Relaxed structures from a DFT study of interstitial He at the extrinsic stacking fault on (111) in Cu (Fm-3m)

They can include metastable forms and reference structures, such as a clean host or a free molecule. Learned potentials proposed many of the starting structures, and made any amorphous part.

A guest at one site (Cu156He), relaxed in r2SCAN:
157
Lattice="7.5852 -4.3793 0 0 8.7586 0 0 0 26.8477" pbc="T T T"
Cu 6.295 -2.186 0.001
Cu 7.569 0.022 0.001
Cu 6.348 2.193 0.001
Cu 5.073 4.401 0.001
Cu 1.254 6.545 0.001
Cu 3.803 6.545 0.001
Cu 2.529 -0.157 0.131
Cu 1.128 2.269 0.131
Cu 3.929 2.268 0.13
Cu 5.057 -2.919 2.081
Cu 7.569 -2.937 2.109
Cu 3.817 -0.735 2.11
Cu 6.333 -0.736 2.075
Cu 5.074 1.442 2.109
Cu 2.529 1.46 2.078
Cu 6.31 3.643 2.075
Cu 1.271 3.673 2.11
Cu 3.786 3.673 2.109
Cu 0 5.839 2.081
Cu 2.529 5.853 2.075
Cu 1.241 8.023 2.109
Cu 5.064 -1.461 4.149
Cu 6.326 0.725 4.149
Cu 5.054 2.918 4.15
Cu 7.578 2.918 4.149
Cu 1.267 5.116 4.149
Cu 3.791 5.116 4.149
Cu 6.316 5.104 4.149
Cu 2.529 -1.456 4.15
Cu 1.265 0.731 4.156
Cu 3.792 0.731 4.156
Cu 0.003 2.918 4.15
Cu 2.529 2.919 4.156
Cu 3.793 -2.188 6.207
Cu 6.323 -2.19 6.207
Cu 2.529 0.001 6.21
Cu 5.059 -0.001 6.208
Cu 1.265 2.19 6.21
Cu 3.792 2.19 6.21
Cu 6.32 2.189 6.207
Cu 0.002 4.379 6.207
Cu 2.529 4.382 6.208
Cu 5.055 4.379 6.207
Cu 7.583 4.378 6.208
Cu 1.264 6.571 6.207
Cu 5.057 -2.919 8.263
Cu 1.264 -0.729 8.264
Cu 3.793 -0.729 8.264
Cu 6.322 -0.73 8.264
Cu 0 1.46 8.264
Cu 2.529 1.46 8.266
Cu 5.057 1.46 8.264
Cu 1.265 3.65 8.264
Cu 3.792 3.65 8.264
Cu 6.32 3.649 8.264
Cu 0 5.839 8.263
Cu 2.529 5.84 8.264
Cu 6.321 -3.649 10.326
Cu 2.529 -1.459 10.326
Cu 5.057 -1.46 10.326
Cu 1.264 0.73 10.327
Cu 3.793 0.73 10.327
Cu 6.322 0.73 10.326
Cu 0 2.92 10.326
Cu 2.529 2.92 10.327
Cu 5.057 2.92 10.326
Cu 1.264 5.11 10.326
Cu 3.793 5.11 10.326
Cu 0 7.299 10.326
Cu 5.057 -2.919 12.386
Cu 1.264 -0.73 12.386
Cu 3.793 -0.73 12.386
Cu 6.321 -0.73 12.386
Cu 0 1.46 12.386
Cu 2.529 1.46 12.386
Cu 5.057 1.46 12.386
Cu 1.264 3.65 12.386
Cu 3.793 3.65 12.386
Cu 6.321 3.65 12.386
Cu 0 5.839 12.386
Cu 2.529 5.839 12.386
Cu 3.793 -2.19 14.447
Cu 6.321 -2.189 14.447
Cu 0 0 14.447
Cu 2.529 0 14.446
Cu 5.057 0 14.447
Cu 1.264 2.19 14.446
Cu 3.793 2.19 14.446
Cu 6.322 2.19 14.447
Cu 0 4.38 14.447
Cu 2.529 4.379 14.447
Cu 5.057 4.38 14.447
Cu 1.264 6.569 14.447
Cu 5.057 -2.919 16.51
Cu 1.265 -0.73 16.509
Cu 3.792 -0.73 16.509
Cu 6.32 -0.729 16.508
Cu 0 1.46 16.509
Cu 2.529 1.46 16.506
Cu 5.057 1.46 16.509
Cu 1.264 3.649 16.509
Cu 3.793 3.649 16.509
Cu 6.322 3.65 16.508
Cu 0 5.839 16.51
Cu 2.529 5.838 16.508
Cu 6.323 -3.648 18.565
Cu 5.055 -1.459 18.565
Cu 7.583 -1.458 18.565
Cu 1.265 0.73 18.562
Cu 3.792 0.73 18.562
Cu 6.32 0.731 18.565
Cu 2.529 2.919 18.562
Cu 5.059 2.921 18.565
Cu 1.264 5.108 18.565
Cu 3.793 5.108 18.565
Cu 0.002 7.3 18.565
Cu 2.529 7.297 18.565
Cu 6.316 -2.184 20.623
Cu 0.003 0.002 20.622
Cu 2.529 0.001 20.617
Cu 5.054 0.002 20.623
Cu 7.578 0.002 20.624
Cu 1.265 2.189 20.617
Cu 3.792 2.19 20.617
Cu 6.326 2.195 20.624
Cu 2.529 4.376 20.623
Cu 5.064 4.381 20.624
Cu 1.267 6.562 20.623
Cu 3.791 6.562 20.624
Cu 5.057 -2.919 22.692
Cu 7.569 -2.901 22.663
Cu 3.786 -0.753 22.663
Cu 6.31 -0.723 22.698
Cu 2.529 1.46 22.694
Cu 5.074 1.478 22.663
Cu 1.241 3.655 22.663
Cu 3.817 3.655 22.663
Cu 6.333 3.656 22.698
Cu 0 5.839 22.692
Cu 2.529 5.826 22.698
Cu 1.271 8.005 22.663
Cu 1.128 0.651 24.641
Cu 3.929 0.652 24.642
Cu 2.529 3.077 24.642
Cu 5.073 -1.481 24.771
Cu 2.529 -1.443 24.777
Cu 6.348 0.727 24.771
Cu 0.015 2.912 24.777
Cu 5.043 2.912 24.777
Cu 7.569 2.898 24.771
Cu 1.254 5.134 24.771
Cu 3.803 5.134 24.771
Cu 6.295 5.106 24.771
He 2.527 1.459 25.81
Cu 0.014 0.008 26.843
Cu 5.043 0.008 26.843
Cu 2.529 4.363 26.843
